Relaxed structures from a DFT study of cleavage through a sheet of interstitial F in the (111) plane of Cu (Fm-3m); 4.52 F per nm² or 1 per 4 primitive cells of the plane, neutral cell, cut between atomic planes 2.06 Å apart

They can include metastable forms, forms that only their symmetry keeps from distorting, and reference structures, such as a clean host or a free molecule. Many lattices were held, and may come from another functional. Learned potentials proposed many of the starting structures, and made any amorphous part.

A slab (28 Cu and 1 F atoms), relaxed in r2SCAN with the first 4 atoms held:
29
Lattice="5.0534 0 0 2.5267 4.3764 0 0 0 24.9" pbc="T T F"
Cu 1.264 0.73 12.439
Cu 3.791 0.73 12.439
Cu 2.527 2.918 12.439
Cu 5.054 2.918 12.439
Cu 1.263 0.729 6.286
Cu 3.791 0.729 6.286
Cu 2.527 2.919 6.286
Cu 5.054 2.918 6.28
Cu 2.527 1.459 8.33
Cu 5.054 1.461 8.329
Cu 3.792 3.647 8.329
Cu 6.316 3.647 8.329
Cu 0.001 0 10.377
Cu 2.527 0.001 10.381
Cu 1.264 2.188 10.381
Cu 3.79 2.188 10.381
Cu 2.527 1.459 14.49
Cu 5.054 1.462 14.499
Cu 3.793 3.646 14.499
Cu 6.315 3.646 14.499
Cu 0.001 0 16.535
Cu 2.527 0.011 16.56
Cu 1.273 2.183 16.56
Cu 3.781 2.183 16.56
Cu 5.054 2.918 18.522
Cu 1.286 0.742 18.607
Cu 3.769 0.742 18.607
Cu 2.527 2.892 18.607
F 0.001 0 20.055

A slab (28 Cu and 1 F atoms), relaxed in r2SCAN with the first 4 atoms held:
29
Lattice="5.0534 0 0 2.5267 4.3764 0 0 0 24.9" pbc="T T F"
Cu 1.263 0.729 12.439
Cu 3.79 0.729 12.439
Cu 2.527 2.917 12.439
Cu 5.053 2.917 12.439
Cu 1.264 0.73 6.288
Cu 3.789 0.73 6.288
Cu 2.527 2.916 6.288
Cu 5.053 2.917 6.293
Cu 2.527 1.459 8.332
Cu 5.053 1.457 8.334
Cu 3.789 3.648 8.334
Cu 6.318 3.648 8.334
Cu 0 0 10.386
Cu 2.527 0 10.381
Cu 1.263 2.188 10.381
Cu 3.79 2.188 10.381
Cu 2.527 1.459 14.487
Cu 5.053 1.452 14.496
Cu 3.784 3.65 14.496
Cu 6.323 3.65 14.496
Cu 2.527 0.009 16.529
Cu 1.271 2.183 16.529
Cu 3.782 2.183 16.529
Cu 0 0 16.612
Cu 5.053 2.917 18.488
Cu 1.236 0.714 18.609
Cu 3.817 0.714 18.609
Cu 2.527 2.949 18.609
F 2.527 1.459 20.031

A periodic cell of the crystal with a sheet of the guest (28 Cu and 1 F atoms), relaxed in r2SCAN with its height free:
29
Lattice="5.0534 0 0 2.5267 4.3764 0 -2.5267 -1.4588 15.099" pbc="T T T"
Cu 1.267 0.657 1.286
Cu 3.761 0.658 1.281
Cu 2.515 2.868 1.312
Cu 5.039 2.883 1.31
Cu 5.041 1.399 3.348
Cu 2.516 1.4 3.355
Cu 3.779 3.593 3.366
Cu 6.305 3.593 3.364
Cu -0.012 -0.057 5.424
Cu 2.516 -0.055 5.418
Cu 1.253 2.13 5.415
Cu 3.778 2.13 5.417
Cu 1.255 0.675 7.478
Cu 3.776 0.674 7.481
Cu 2.514 2.858 7.491
Cu 5.043 2.864 7.468
Cu -1.298 -0.778 9.54
Cu 1.273 -0.777 9.53
Cu -0.01 1.413 9.523
Cu 2.513 1.381 9.568
Cu -0.004 -0.116 11.491
Cu 1.32 2.195 11.577
Cu 3.722 2.197 11.556
Cu 2.518 -0.044 11.842
F -0.03 1.324 12.966
Cu 2.513 2.866 14.11
Cu 5.041 2.95 14.347
Cu 1.32 0.654 14.41
Cu 3.706 0.652 14.423

A periodic cell of the crystal with a sheet of the guest (28 Cu and 1 F atoms), relaxed in r2SCAN with its height free:
29
Lattice="5.0534 0 0 2.5267 4.3764 0 -2.5267 -1.4588 15.1055" pbc="T T T"
F 6.282 3.684 0.005
Cu 1.234 0.741 1.166
Cu 3.763 0.817 1.447
Cu 2.564 2.887 1.424
Cu 4.961 2.887 1.427
Cu 2.477 1.461 3.432
Cu 5.043 1.461 3.434
Cu 3.76 3.68 3.424
Cu 6.287 3.657 3.45
Cu -0.028 0.012 5.498
Cu 2.495 0.013 5.497
Cu 1.233 2.198 5.5
Cu 3.76 2.201 5.483
Cu 1.235 0.741 7.555
Cu 3.761 0.741 7.554
Cu 2.499 2.929 7.557
Cu 5.025 2.93 7.555
Cu -1.291 -0.719 9.627
Cu 1.237 -0.717 9.614
Cu -0.026 1.467 9.609
Cu 2.499 1.467 9.613
Cu -0.007 0.02 11.681
Cu 2.484 0.02 11.689
Cu 1.239 2.173 11.674
Cu 3.768 2.193 11.66
Cu 3.774 0.653 13.696
Cu 2.442 2.954 13.66
Cu 5.103 2.952 13.674
Cu 1.245 0.731 13.965
